Crystal record: La4ZnAs4O (P-43m)

This crystal was derived from Y4ZnP4O (P-43m; itself a randomly generated crystal) by replacing P by As, then replacing Y by La.

How was it computed?
Structure relaxed by PBEsol in the program VASP. Also run on that structure: the hybrid HSE06 (VASP). Relaxed separately: the machine-learned potential SevenNet-0.

Computing times, on virtual CPUs of a shared server
Method | k-points | One run
PBEsol (VASP) | 4×4×4 | 4.3 min on 1 CPU
HSE06 (VASP) | 3×3×3 | 8.1 min on 4 CPUs
SevenNet-0 | n/a | under 1 s on 1 CPU
One run is the wall time to compute the 10-atom cell from scratch, at fixed geometry with those k-points, plus any analysis of its bands, orbitals and charges, which differs between methods.

Where are the atoms?
data_La4ZnAs4O
_symmetry_space_group_name_H-M 'P-43m'
_symmetry_Int_Tables_number 215
_cell_length_a 6.254
_cell_length_b 6.254
_cell_length_c 6.254
_cell_angle_alpha 90
_cell_angle_beta 90
_cell_angle_gamma 90
loop_
_atom_site_label
_atom_site_fract_x
_atom_site_fract_y
_atom_site_fract_z
O1 0 0 0
As1 0.2734 0.2734 0.7266
Zn1 0.5 0.5 0.5
La1 0.2201 0.2201 0.2201

What does the calculation predict?
Property | Method and value
Band gap (eV) | PBEsol gives 0.00, HSE06 gives 0.36
Formation energy (eV/atom) | PBEsol gives −1.587, SevenNet-0 gives −1.612
Volume per atom (Å³) | PBEsol gives 24.46, SevenNet-0 gives 26.00
Bulk modulus (GPa) | PBEsol gives 76, SevenNet-0 gives 73
Highest TO phonon at Γ (cm⁻¹) | PBEsol gives 324, SevenNet-0 gives 349

It has no band gap in PBEsol.

What is known of its stability?
At 0 K, PBEsol finds no imaginary vibration at the zone centre.